Relaxed point defects in CdCs2Se2 (Ibam)

Each is one defect in a periodic cell, named by the atoms that it adds and removes. Nearby atoms may have rearranged, and its site needn't be the most stable one. Unless it was free, the lattice is the bulk crystal's, which may come from another functional.

One Se vacancy (Cd10Cs20Se19, charge +2), relaxed in r2SCAN+rVV10:
49
Lattice="-3.7716 7.2249 10.4119 3.7716 7.2249 -10.4119 -11.3148 7.2249 -3.4706" pbc="T T T"
Cd -7.772 14.158 -11.919
Se -5.979 13.064 -10.447
Cd -7.518 14.478 -8.67
Cs -8.692 9.39 -7.095
Se 2.474 8.796 -7.032
Cs -5.01 12.348 -7.001
Se -8.973 13.002 -6.999
Se -5.168 8.733 -6.934
Cs -1.261 9.334 -6.949
Se -6.098 15.931 -6.938
Cd -3.779 7.212 -5.205
Cd -7.535 14.454 -5.234
Cs -2.679 12.244 -3.637
Se -5.243 5.778 -3.459
Se -2.356 8.694 -3.453
Cs -6.132 9.377 -3.451
Cs 1.241 9.38 -3.496
Cs -10.101 12.441 -3.493
Se -6.162 12.948 -3.502
Se -9.013 15.885 -3.51
Cs -4.995 16.573 -3.492
Cs -8.763 19.4 -3.466
Cs -1.292 5.18 -3.437
Cd -7.538 14.458 -1.759
Cd -3.778 7.197 -1.712
Cs -2.656 2.099 0.003
Cs -6.222 5.088 0.032
Se -2.362 5.711 0.021
Se -5.179 8.705 0.021
Cs -1.284 9.32 -0.004
Cs -5.06 12.335 -0.004
Cs -12.534 12.396 0.007
Se -8.966 12.977 -0.039
Se -1.376 12.979 -0.005
Se -6.144 15.935 -0.023
Cs -10.019 16.595 -0.041
Cs -8.725 9.403 0.173
Cd -3.766 7.221 1.747
Cd -7.567 14.462 1.72
Se -5.158 5.768 3.541
Se -2.309 8.71 3.46
Cs -6.261 9.336 3.51
Cs -9.989 12.319 3.465
Se -6.165 12.96 3.459
Se -13.506 13.064 3.513
Cs -2.719 12.249 3.623
Cd -3.717 7.255 5.203
Se -5.036 8.81 7.034
Cd -3.984 6.941 8.455

One Se vacancy (Cd10Cs20Se19, charge -2), relaxed in r2SCAN+rVV10:
49
Lattice="-3.7716 7.2249 10.4119 3.7716 7.2249 -10.4119 -11.3148 7.2249 -3.4706" pbc="T T T"
Cs 1.264 9.155 -10.38
Se -6.068 12.851 -10.154
Cd -7.565 14.44 -8.659
Se -5.202 8.665 -6.954
Cs -1.295 9.355 -6.919
Se -9.014 12.936 -6.86
Cs -4.976 12.325 -6.779
Se -6.176 15.891 -6.786
Cs -10.089 16.598 -6.847
Se 2.194 8.734 -6.709
Cd -3.797 7.169 -5.223
Cd -7.605 14.362 -5.126
Cs -1.202 5.052 -3.53
Se -5.32 5.738 -3.518
Se -2.421 8.706 -3.508
Cs -6.581 9.19 -3.496
Cs -9.123 19.56 -3.491
Cs -10.071 11.997 -3.442
Se -6.157 12.852 -3.401
Se -9.064 15.827 -3.402
Cs -5.1 16.563 -3.431
Cs -2.291 12.446 -3.347
Cd -10.74 7.88 -1.896
Cd -3.793 7.149 -1.806
Cd -7.583 14.352 -1.711
Se -2.362 5.663 -0.09
Se -5.195 8.668 -0.093
Cs -1.335 9.376 -0.068
Cs -6.346 5.059 -0.039
Cs -4.895 12.317 0.001
Se -9.019 12.907 0.031
Se -1.281 13.059 -0.027
Se -6.141 15.861 -0.003
Cs -10.036 16.54 -0.045
Cs -8.655 9.341 0.442
Cd -3.783 7.163 1.655
Cd -7.554 14.383 1.739
Cs -12.435 16.644 3.033
Se -2.401 8.725 3.327
Cs -2.285 12.454 3.302
Se -13.603 12.985 3.303
Cs -1.302 5.05 3.397
Se -5.193 5.744 3.405
Cs -6.274 9.355 3.413
Cs -10.15 12.303 3.475
Se -6.085 12.958 3.46
Cd -3.785 7.275 5.21
Se -5.418 8.744 6.7
Cd -3.292 7.951 8.842

One Se vacancy (Cd10Cs20Se19, charge +1, atomic moments summing to 0.4 μB), relaxed in r2SCAN+rVV10:
49
Lattice="-3.7716 7.2249 10.4119 3.7716 7.2249 -10.4119 -11.3148 7.2249 -3.4706" pbc="T T T"
Cd -7.541 14.418 -12.303
Se -6.069 13.049 -10.539
Cd -7.532 14.46 -8.759
Se 2.459 8.748 -7.096
Cs -8.753 9.378 -7.034
Cs -4.998 12.352 -6.994
Se -8.965 12.994 -7.027
Se -6.115 15.919 -6.977
Se -5.19 8.716 -6.939
Cs -1.253 9.334 -6.945
Cd -7.539 14.438 -5.259
Cd -3.772 7.21 -5.212
Cs -1.265 5.139 -3.492
Se -5.216 5.753 -3.466
Se -2.368 8.7 -3.462
Cs -6.164 9.369 -3.458
Cs 1.253 9.371 -3.527
Cs -2.534 12.345 -3.464
Cs -10.099 12.37 -3.501
Se -6.14 12.959 -3.507
Se -9.018 15.859 -3.52
Cs -4.988 16.547 -3.5
Cs -8.744 19.374 -3.464
Cd -7.553 14.438 -1.763
Cd -3.764 7.189 -1.716
Cs -2.685 2.1 0.003
Cs -6.269 5.113 0.032
Se -2.36 5.71 0.027
Se -5.189 8.672 0.025
Cs -1.275 9.302 0.01
Cs -5.105 12.3 -0.003
Se -1.523 12.903 0.001
Se -8.991 12.971 -0.033
Se -6.184 15.94 -0.025
Cs -10.047 16.597 -0.031
Cs -8.76 9.372 0.102
Cs -12.578 12.364 0.059
Cd -7.576 14.448 1.722
Cd -3.766 7.203 1.773
Se -2.352 8.698 3.508
Cs -6.236 9.34 3.533
Cs -10.037 12.332 3.471
Cs -2.555 12.339 3.454
Se -6.141 12.969 3.452
Se -5.16 5.756 3.565
Se -13.6 13.051 3.615
Cd -3.741 7.234 5.297
Se -5.069 8.752 7.102
Cd -3.761 7.197 8.843

One Se vacancy (Cd10Cs20Se19, charge -1, atomic moments summing to 0.4 μB), relaxed in r2SCAN+rVV10:
49
Lattice="-3.7716 7.2249 10.4119 3.7716 7.2249 -10.4119 -11.3148 7.2249 -3.4706" pbc="T T T"
Cs 1.168 9.209 -10.4
Se -6.078 12.975 -10.381
Cd -7.533 14.452 -8.718
Cs -8.762 9.379 -7.176
Se -8.975 12.962 -6.961
Cs -10.046 16.601 -6.963
Se -5.208 8.68 -6.948
Se 2.353 8.751 -6.921
Cs -1.251 9.339 -6.937
Cs -4.996 12.336 -6.911
Se -6.141 15.898 -6.864
Cd -3.792 7.186 -5.218
Cd -7.574 14.378 -5.186
Cs -1.209 5.109 -3.523
Se -5.272 5.727 -3.498
Se -2.397 8.702 -3.491
Cs -6.45 9.233 -3.477
Cs -10.104 12.131 -3.469
Se -6.142 12.885 -3.45
Se -9.075 15.798 -3.464
Cs -5.03 16.528 -3.467
Cs -9.01 19.422 -3.47
Cs -2.368 12.418 -3.351
Cd -10.912 7.664 -1.987
Cd -3.784 7.166 -1.77
Cd -7.58 14.367 -1.739
Cs -6.313 5.09 -0.008
Se -2.374 5.681 -0.029
Se -5.196 8.666 -0.036
Cs -1.327 9.354 -0.028
Cs -4.969 12.31 0.001
Se -9.023 12.933 0.009
Se -1.351 13.01 -0.004
Se -6.181 15.895 -0.022
Cs -10.054 16.593 -0.027
Cs -8.728 9.344 0.263
Cd -3.782 7.183 1.716
Cd -7.57 14.402 1.73
Cs -2.353 12.434 3.333
Se -2.386 8.717 3.42
Cs -1.3 5.113 3.494
Se -5.184 5.746 3.489
Cs -6.246 9.352 3.505
Cs -10.12 12.312 3.482
Se -13.638 13.027 3.482
Se -6.095 12.976 3.453
Cd -3.776 7.254 5.257
Se -5.242 8.75 6.913
Cd -3.451 7.657 8.927

One Cd vacancy (Cd9Cs20Se20, charge -2), relaxed in r2SCAN+rVV10:
49
Lattice="-3.7716 7.2249 10.4119 3.7716 7.2249 -10.4119 -11.3148 7.2249 -3.4706" pbc="T T T"
Se -6.074 12.815 -10.067
Cd -7.541 14.48 -8.591
Cs -8.781 9.46 -7.122
Se -5.168 8.658 -6.941
Cs -1.217 9.326 -6.875
Cs -5.007 12.333 -6.792
Se -9.021 13.065 -6.803
Se -6.053 15.932 -6.811
Cs -10.074 16.686 -6.758
Se 2.3 8.883 -6.604
Cd -3.769 7.151 -5.205
Cd -7.534 14.512 -5.118
Se -9.841 8.885 -3.807
Cs -2.533 12.329 -3.621
Cs -1.181 5.063 -3.499
Se -5.292 5.726 -3.506
Se -2.369 8.658 -3.47
Cs -6.323 9.325 -3.535
Cs -10.057 12.386 -3.421
Se -6.138 12.965 -3.396
Se -8.902 16.021 -3.331
Cs -4.984 16.585 -3.335
Cs -9.155 19.81 -3.165
Cd -3.825 7.155 -1.777
Cd -7.517 14.445 -1.645
Cs -9.143 9.124 -0.3
Se -1.467 12.815 -0.345
Se -2.382 5.673 -0.056
Se -5.317 8.612 -0.082
Cs -1.244 9.282 -0.062
Cs -6.321 5.004 0.002
Cs -4.992 12.23 -0.001
Se -8.93 12.901 0.057
Se -5.995 15.839 0.082
Cs -10.068 16.509 0.062
Cs -2.168 1.898 0.3
Cd -3.794 7.22 1.645
Cd -7.485 14.382 1.778
Cs -2.156 12.586 3.167
Se -2.41 8.797 3.332
Cs -6.329 9.363 3.336
Se -13.604 13.066 3.334
Cs -1.255 5.161 3.421
Se -5.173 5.741 3.397
Cs -10.13 12.288 3.499
Se -6.017 12.952 3.506
Cd -3.776 7.287 5.119
Se -5.258 8.707 6.811
Cd -3.771 7.256 8.592

One Cd vacancy (Cd9Cs20Se20, charge -1, atomic moments summing to 0.6 μB), relaxed in r2SCAN+rVV10:
49
Lattice="-3.7716 7.2249 10.4119 3.7716 7.2249 -10.4119 -11.3148 7.2249 -3.4706" pbc="T T T"
Se -6.098 12.825 -10.095
Cd -7.54 14.482 -8.614
Cs -8.779 9.451 -7.114
Se -5.169 8.661 -6.946
Cs -1.234 9.33 -6.875
Cs -5.009 12.323 -6.805
Se -9.007 13.062 -6.838
Se -6.068 15.93 -6.847
Cs -10.075 16.677 -6.768
Se 2.318 8.875 -6.633
Cd -3.769 7.156 -5.206
Cd -7.53 14.509 -5.132
Se -9.858 8.875 -3.777
Cs -2.53 12.32 -3.607
Cs -1.192 5.076 -3.497
Se -5.293 5.733 -3.504
Se -2.369 8.66 -3.465
Cs -6.305 9.328 -3.535
Cs -10.061 12.407 -3.427
Se -6.131 12.97 -3.417
Se -8.901 16.012 -3.352
Cs -4.984 16.588 -3.352
Cs -9.101 19.777 -3.197
Cd -3.826 7.157 -1.773
Cd -7.51 14.445 -1.656
Cs -9.087 9.153 -0.263
Se -1.44 12.823 -0.316
Se -5.319 8.609 -0.072
Cs -1.248 9.266 -0.053
Cs -6.307 5 0.011
Se -2.39 5.675 -0.041
Cs -5.005 12.226 -0.009
Se -8.924 12.903 0.043
Se -5.993 15.835 0.072
Cs -10.064 16.493 0.053
Cs -2.227 1.928 0.263
Cd -3.802 7.221 1.657
Cd -7.484 14.385 1.773
Cs -2.211 12.553 3.198
Cs -1.25 5.182 3.428
Se -5.179 5.747 3.419
Se -2.41 8.788 3.353
Cs -6.327 9.365 3.353
Se -13.618 13.063 3.368
Cs -10.118 12.301 3.496
Se -6.017 12.959 3.504
Cd -3.78 7.285 5.134
Se -5.244 8.705 6.849
Cd -3.771 7.256 8.615

One interstitial Se atom (Cd10Cs20Se21, charge -2), loosely relaxed in r2SCAN+rVV10:
51
Lattice="-3.7716 7.2249 10.4119 3.7716 7.2249 -10.4119 -11.3148 7.2249 -3.4706" pbc="T T T"
Cd -7.65 14.459 -12.196
Se -6.156 13.01 -10.497
Cs 1.073 9.277 -10.422
Cd -7.628 14.424 -8.758
Cs -4.97 12.591 -7.119
Se -6.17 15.919 -7.079
Se 2.201 8.644 -6.99
Cs -1.339 9.332 -6.95
Se -8.981 12.925 -7.015
Cs -9.967 16.585 -7.003
Cs -8.53 9.261 -6.849
Se -4.778 9.408 -6.247
Cd -7.515 14.406 -5.298
Cd -3.817 7.365 -5.029
Cs -10.184 12.317 -3.7
Se -5.802 13.237 -3.658
Cs -2.511 12.052 -3.628
Se -8.916 15.94 -3.609
Cs -1.296 5.012 -3.496
Se -10.024 8.698 -3.52
Cs -5.116 16.664 -3.484
Cs -8.859 19.632 -3.502
Se -5.263 5.842 -3.304
Se -2.019 8.476 -3.269
Cs -6.473 9.722 -3.161
Cd -7.536 14.352 -1.855
Cd -3.735 7.253 -1.654
Se -8.482 12.245 -0.724
Cs -10.054 16.814 -0.415
Cs -8.756 9.084 0.011
Cs -12.379 12.263 -0.024
Se -1.523 12.929 0.005
Cs -6.278 5.098 0.066
Se -2.402 5.654 0.071
Se -5.128 8.746 0.065
Cs -1.24 9.331 0.07
Cs -5.094 12.413 0.092
Se -6.367 15.909 0.051
Se -10.485 14.4 1.683
Cd -3.729 7.22 1.798
Cd -7.955 14.503 1.8
Se -5.182 5.754 3.475
Se -2.48 8.835 3.505
Cs -6.322 9.358 3.455
Cs -2.694 12.374 3.476
Se -13.82 12.892 3.521
Se -6.376 13.025 3.499
Cs -10.058 12.099 3.914
Cd -3.753 7.244 5.237
Se -5.365 8.651 6.923
Cd -3.912 7.211 8.639

One interstitial Se atom (Cd10Cs20Se21, charge -1, atomic moments summing to 0.6 μB), relaxed in r2SCAN+rVV10:
51
Lattice="-3.7716 7.2249 10.4119 3.7716 7.2249 -10.4119 -11.3148 7.2249 -3.4706" pbc="T T T"
Cd -7.614 14.461 -12.202
Se -6.104 13.042 -10.486
Cd -7.601 14.402 -8.733
Cs -4.957 12.551 -7.053
Se 2.258 8.642 -6.972
Se -8.942 12.863 -7.021
Se -6.155 15.887 -7.017
Cs -9.962 16.586 -6.985
Cs -1.248 9.384 -6.847
Se -4.833 9.249 -6.405
Cd -7.542 14.367 -5.273
Cd -3.761 7.31 -5.005
Cs -10.222 12.298 -3.749
Se -8.933 15.951 -3.609
Cs -1.277 5.032 -3.476
Se -9.968 8.706 -3.531
Cs -2.528 12.18 -3.527
Se -5.955 13.112 -3.547
Cs -5.123 16.608 -3.457
Cs -8.851 19.626 -3.496
Se -5.254 5.837 -3.316
Se -2.088 8.564 -3.291
Cs -6.438 9.547 -3.251
Cd -7.601 14.412 -1.819
Cd -3.749 7.274 -1.651
Se -8.791 12.424 -0.637
Cs -10.09 16.861 -0.4
Cs -2.684 2.061 0.001
Cs -8.788 9.152 0.025
Se -1.526 12.968 -0.005
Se -6.36 15.936 0.044
Cs -6.27 5.114 0.061
Se -2.425 5.689 0.059
Se -5.164 8.776 0.051
Cs -1.26 9.356 0.056
Cs -5.193 12.434 0.094
Se -10.2 14.058 1.323
Cd -3.765 7.259 1.78
Cd -7.813 14.781 2.009
Cs -1.313 5.004 3.43
Cs -12.209 16.312 3.358
Se -5.192 5.774 3.483
Se -2.445 8.811 3.501
Cs -6.311 9.38 3.473
Cs -2.671 12.381 3.458
Se -13.76 12.935 3.499
Se -6.316 13.043 3.516
Cs -10.025 12.066 3.922
Cd -3.78 7.262 5.238
Se -5.36 8.66 6.934
Cd -3.864 7.242 8.64

One interstitial Cs atom (Cd10Cs21Se20, charge +1), relaxed in r2SCAN+rVV10:
51
Lattice="-3.7716 7.2249 10.4119 3.7716 7.2249 -10.4119 -11.3148 7.2249 -3.4706" pbc="T T T"
Cd -7.57 14.43 -12.15
Se -6.029 13.092 -10.423
Cd -7.542 14.437 -8.68
Se -6.02 15.796 -6.954
Se 2.246 8.568 -6.935
Se -5.13 8.768 -6.94
Cs -1.3 9.325 -6.93
Cs -4.98 12.349 -6.946
Se -9.054 13.089 -6.936
Cs -9.173 9.705 -6.708
Cd -3.765 7.258 -5.182
Cd -7.516 14.429 -5.209
Cs -1.313 5.127 -3.465
Se -5.169 5.75 -3.452
Se -9.973 8.743 -3.457
Se -2.338 8.724 -3.468
Cs -6.329 9.331 -3.478
Cs -2.536 12.314 -3.477
Se -6.117 12.927 -3.484
Se -8.883 15.967 -3.489
Cs -8.758 19.642 -3.521
Cs 1.24 9.32 -3.449
Cs -10.101 12.416 -3.426
Cs -4.996 16.519 -3.447
Cd -7.497 14.418 -1.761
Cd -3.77 7.275 -1.739
Cs -9.672 16.935 -0.238
Cs -2.545 2.071 -0.032
Cs -6.227 5.127 -0.009
Se -2.372 5.751 -0.024
Se -5.205 8.724 -0.011
Cs -8.782 9.32 -0.027
Cs -1.215 9.331 0.002
Cs -5.001 12.313 0
Se -8.895 12.904 -0.021
Se -1.421 12.926 0.007
Se -6.108 15.912 -0.005
Cd -3.778 7.259 1.703
Cd -7.521 14.435 1.73
Cs -11.315 14.451 1.721
Cs -1.629 4.728 3.234
Se -5.176 5.743 3.444
Se -2.422 8.775 3.463
Cs -6.245 9.324 3.454
Cs -2.562 12.352 3.47
Se -13.728 12.909 3.483
Se -6.141 12.966 3.49
Cs -9.697 11.959 3.7
Cd -3.793 7.213 5.203
Se -5.205 8.688 6.941
Cd -3.813 7.196 8.695

One interstitial Cd atom (Cd11Cs20Se20, charge +2), relaxed in r2SCAN+rVV10:
51
Lattice="-3.7716 7.2249 10.4119 3.7716 7.2249 -10.4119 -11.3148 7.2249 -3.4706" pbc="T T T"
Cd -7.521 14.407 -12.188
Se -5.959 13.172 -10.405
Cd -7.544 14.454 -8.68
Se -5.692 8.514 -7.095
Se 2.211 8.472 -6.994
Cs -1.261 9.257 -6.971
Se -9.13 13.171 -6.958
Cs -5.029 12.202 -6.937
Se -5.983 15.693 -6.895
Cs -9.054 9.776 -6.707
Cd -3.921 7.203 -5.254
Cd -7.568 14.403 -5.174
Se -2.539 8.818 -3.635
Cs -1.367 5.156 -3.528
Cs 1.205 9.443 -3.487
Cs -10.152 12.42 -3.469
Cs -2.663 12.441 -3.504
Se -8.914 16.003 -3.506
Cs -8.708 19.642 -3.479
Se -5.179 5.761 -3.395
Se -9.944 8.779 -3.445
Cs -6.361 9.293 -3.419
Cs -5.048 16.507 -3.386
Se -6.33 12.879 -3.309
Cd -3.775 7.342 -1.738
Cd -7.694 14.48 -1.675
Se -1.215 12.88 -0.168
Cs -9.808 17.003 -0.246
Cs -2.498 2.058 -0.09
Se -2.369 5.763 -0.079
Cs -1.186 9.296 -0.063
Cs -8.748 9.445 0.007
Cs -4.886 12.441 0.027
Cs -6.177 5.159 0.054
Se -9.469 13.148 0.149
Se -6.233 15.903 0.058
Se -5.009 8.819 0.157
Cd -11.316 14.444 1.73
Cd -7.673 14.429 1.735
Cd -3.622 7.21 1.779
Cs -1.5 4.658 3.205
Se -13.162 13.148 3.313
Se -6.259 12.957 3.43
Se -5.061 5.732 3.505
Cs -6.28 9.256 3.496
Cs -2.516 12.203 3.458
Se -1.858 8.515 3.615
Cs -9.813 11.887 3.728
Cd -3.647 7.198 5.201
Se -5.087 8.678 6.875
Cd -3.625 7.26 8.609

One interstitial Cd atom (Cd11Cs20Se20, charge +1, atomic moments summing to 0.5 μB), relaxed in r2SCAN+rVV10:
51
Lattice="-3.7716 7.2249 10.4119 3.7716 7.2249 -10.4119 -11.3148 7.2249 -3.4706" pbc="T T T"
Cd -7.55 14.421 -12.152
Se -5.997 13.114 -10.41
Cd -7.544 14.44 -8.68
Se 2.223 8.532 -6.952
Se -5.488 8.593 -7.008
Cs -1.287 9.278 -6.97
Se -9.091 13.114 -6.951
Cs -4.995 12.247 -6.942
Se -5.996 15.756 -6.938
Cs -9.024 9.681 -6.729
Cd -3.874 7.257 -5.235
Cd -7.539 14.422 -5.208
Se -2.43 8.778 -3.557
Cs -1.355 5.142 -3.512
Cs 1.225 9.416 -3.482
Cs -10.132 12.421 -3.487
Cs -2.584 12.394 -3.49
Se -8.884 15.996 -3.515
Cs -8.728 19.644 -3.462
Se -5.175 5.767 -3.418
Se -9.977 8.77 -3.434
Cs -6.373 9.308 -3.441
Se -6.21 12.909 -3.416
Cs -5.033 16.523 -3.415
Cd -3.774 7.328 -1.74
Cd -7.621 14.428 -1.718
Cs -9.836 16.906 -0.22
Cs -2.512 2.074 -0.062
Se -2.372 5.767 -0.06
Se -1.336 12.909 -0.062
Cs -6.19 5.141 0.036
Cs -1.176 9.308 -0.037
Cs -8.772 9.418 0.004
Cs -4.963 12.396 0.011
Se -9.269 13.087 0.032
Se -6.19 15.902 0.03
Se -5.118 8.776 0.079
Cd -11.316 14.428 1.731
Cd -7.649 14.428 1.724
Cd -3.672 7.258 1.757
Cs -1.467 4.746 3.229
Se -6.228 12.961 3.444
Se -13.363 13.087 3.431
Se -5.088 5.735 3.49
Se -2.059 8.594 3.53
Cs -6.257 9.279 3.495
Cs -2.551 12.247 3.466
Cs -9.848 11.971 3.703
Cd -3.667 7.201 5.21
Se -5.127 8.677 6.903
Cd -3.696 7.203 8.651

Se in place of one Cs atom (Cd10Cs19Se21, charge +1), relaxed in r2SCAN+rVV10:
50
Lattice="-3.7716 7.2249 10.4119 3.7716 7.2249 -10.4119 -11.3148 7.2249 -3.4706" pbc="T T T"
Cd -7.687 14.626 -12.121
Se -5.996 13.226 -10.619
Cs 0.91 9.186 -10.457
Cd -7.475 14.521 -8.737
Se -8.797 12.901 -7.127
Cs -4.985 12.392 -6.996
Se 2.253 8.761 -6.896
Cs -1.283 9.325 -6.935
Cs -8.724 9.408 -6.94
Se -6.153 15.93 -6.906
Cs -9.964 16.611 -6.933
Se -5.138 8.732 -6.842
Cd -3.708 7.164 -5.19
Cd -7.631 14.266 -5.184
Cs -0.992 5.077 -3.483
Se -5.216 5.727 -3.454
Se -2.218 8.628 -3.459
Cs -6.345 9.378 -3.491
Se -10.556 9.487 -3.511
Se -11.102 11.88 -3.469
Cs -2.483 12.275 -3.507
Se -6.023 12.946 -3.468
Se -9.025 15.824 -3.508
Cs -5.177 16.534 -3.497
Cs -8.893 19.409 -3.498
Cd -3.701 7.166 -1.875
Cd -7.685 14.259 -1.806
Se -6.291 15.933 -0.064
Cs -6.301 5.097 0.006
Se -2.101 5.46 0.005
Se -4.922 8.537 0.001
Cs -1.191 9.323 -0.003
Cs -8.762 9.47 -0.001
Cs -12.375 12.334 0.032
Cs -5.028 12.343 0.003
Se -1.341 13.08 -0.024
Cs -9.948 16.621 0.015
Se -8.906 12.945 0.132
Cd -7.518 14.464 1.796
Cd -3.684 7.212 1.886
Cs -2.485 12.323 3.44
Se -5.067 5.676 3.484
Se -2.21 8.677 3.49
Cs -6.35 9.342 3.451
Cs -10.041 12.338 3.505
Se -6.047 12.96 3.487
Se -13.597 13.167 3.617
Cd -3.711 7.245 5.217
Se -5.34 8.704 6.793
Cd -3.942 7.392 8.58

Se in place of one Cs atom (Cd10Cs19Se21, charge +3), loosely relaxed in r2SCAN+rVV10:
50
Lattice="-3.7716 7.2249 10.4119 3.7716 7.2249 -10.4119 -11.3148 7.2249 -3.4706" pbc="T T T"
Cd -7.671 14.157 -11.966
Se -5.721 13.221 -10.6
Cd -7.375 14.435 -8.767
Se -8.747 12.811 -7.229
Cs -4.956 12.281 -7.069
Se 2.413 8.651 -7.029
Cs -9.937 16.467 -7.02
Cs -1.149 9.295 -6.919
Se -6.146 15.882 -6.904
Se -5.24 8.624 -6.832
Cs -8.835 9.338 -6.792
Cd -7.581 14.174 -5.283
Cd -3.703 7.053 -5.191
Cs -2.593 12.092 -3.72
Se -2.156 8.509 -3.553
Se -9.167 15.658 -3.645
Cs -4.989 16.429 -3.551
Se -10.252 10.636 -3.455
Se -6.044 12.893 -3.489
Cs -8.703 19.197 -3.483
Cs -6.371 9.297 -3.442
Se -5.019 5.608 -3.342
Cs -0.91 5.017 -3.138
Se -10.602 12.831 -2.889
Cd -7.586 14.359 -1.931
Cd -3.673 7.275 -1.793
Se -9.622 13.11 -0.61
Se -6.322 15.894 -0.15
Cs -4.955 12.374 -0.075
Cs -2.534 2.205 -0.022
Se -4.986 8.663 -0.001
Cs -1.249 9.457 -0.026
Cs -8.828 9.584 0.006
Se -1.421 12.993 0.048
Cs -10.096 16.759 0.023
Cs -6.113 5.105 0.056
Se -1.9 5.873 0.266
Cd -7.472 14.71 1.819
Cd -3.633 7.356 1.87
Se -6.367 12.818 3.23
Se -5.043 5.715 3.451
Cs -6.327 9.223 3.494
Cs -10.029 12.271 3.508
Se -2.282 8.782 3.609
Cs -2.83 12.332 3.569
Se -13.564 12.973 3.585
Cs -1.51 4.891 3.714
Cd -3.706 7.231 5.245
Se -5.188 8.651 6.987
Cd -4.041 6.893 8.484

Se in place of one Cs atom (Cd10Cs19Se21, charge -1), relaxed in r2SCAN+rVV10:
50
Lattice="-3.7716 7.2249 10.4119 3.7716 7.2249 -10.4119 -11.3148 7.2249 -3.4706" pbc="T T T"
Cd -7.668 14.296 -12.098
Se -6.094 12.983 -10.428
Cd -7.473 14.548 -8.703
Se 2.373 8.738 -7.01
Cs -5.083 12.419 -6.952
Se -8.847 13.009 -7.037
Cs -10.011 16.549 -6.959
Se -5.151 8.815 -6.871
Cs -1.189 9.465 -6.927
Se -6.186 16.034 -6.899
Cs -8.894 9.432 -6.846
Cd -3.749 7.277 -5.131
Cd -7.606 14.394 -5.132
Cs -2.539 12.276 -3.561
Se -5.377 5.906 -3.502
Se -9.822 8.374 -3.509
Cs -6.434 9.597 -3.5
Se -10.09 10.725 -3.539
Se -5.932 13.153 -3.45
Cs -8.842 19.445 -3.504
Se -2.298 8.724 -3.404
Se -8.971 15.941 -3.427
Cs -5.029 16.682 -3.436
Cs -0.996 5.175 -3.04
Cd -3.941 7.361 -1.766
Cd -7.566 14.407 -1.733
Cs -12.208 12.391 -0.561
Cs -8.917 9.49 -0.176
Cs -2.326 2.223 -0.062
Cs -6.322 5.149 -0.008
Se -2.655 5.788 -0.033
Se -5.316 8.851 0.009
Cs -1.212 9.201 0.004
Cs -4.999 12.44 0.049
Se -1.415 12.862 -0.037
Se -6.068 15.99 0.004
Cs -10.021 16.568 0.078
Se -8.806 13.034 0.165
Cd -3.897 7.33 1.734
Cd -7.429 14.571 1.836
Se -2.293 8.684 3.432
Cs -10.078 12.457 3.442
Se -13.656 12.906 3.383
Se -5.333 5.86 3.461
Cs -6.38 9.445 3.501
Cs -2.546 12.287 3.574
Se -6.024 13.072 3.59
Cd -3.718 7.188 5.122
Se -5.14 8.707 6.9
Cd -3.871 7.057 8.538

Se in place of one Cs atom (Cd10Cs19Se21, charge +2, atomic moments summing to 0.6 μB), loosely relaxed in r2SCAN+rVV10:
50
Lattice="-3.7716 7.2249 10.4119 3.7716 7.2249 -10.4119 -11.3148 7.2249 -3.4706" pbc="T T T"
Cd -7.59 14.511 -12.039
Se -6.111 12.991 -10.445
Cd -7.543 14.489 -8.691
Se -8.929 12.967 -7.057
Se -5.278 8.697 -6.951
Cs -5 12.352 -7.02
Se 2.339 8.777 -6.92
Cs -8.812 9.46 -6.87
Se -6.165 15.929 -6.907
Cs -10.009 16.639 -6.915
Cs -1.139 9.457 -6.742
Cd -3.821 7.226 -5.169
Cd -7.636 14.325 -5.217
Se -5.842 13.113 -3.619
Se -9.002 15.941 -3.562
Se -5.336 5.853 -3.454
Se -2.373 8.705 -3.48
Cs -2.442 12.316 -3.527
Cs -5.053 16.65 -3.538
Cs -6.28 9.587 -3.429
Cs -8.856 19.503 -3.437
Cs -1.091 5.225 -3.191
Se -9.852 9.006 -3.241
Se -10.221 11.343 -2.952
Cd -7.612 14.292 -2.051
Cd -3.852 7.274 -1.756
Se -9.071 12.225 -1.062
Se -6.358 15.789 -0.194
Cs -4.918 12.432 -0.075
Cs -10.042 16.6 -0.081
Cs -2.584 2.158 -0.001
Cs -6.26 5.066 0.036
Se -2.541 5.747 0.015
Se -5.09 8.827 0.034
Cs -1.23 9.281 -0.034
Se -1.306 13.054 0.031
Cs -8.581 9.061 0.251
Cd -3.777 7.31 1.786
Cd -7.322 14.762 1.924
Cs -1.256 5.157 3.345
Se -6.222 12.959 3.426
Se -5.172 5.818 3.517
Se -2.292 8.741 3.479
Cs -10.057 12.327 3.466
Cs -2.593 12.342 3.487
Se -13.566 13.098 3.537
Cs -6.273 9.371 3.589
Cd -3.691 7.283 5.22
Se -5.129 8.817 6.958
Cd -3.894 7.192 8.576
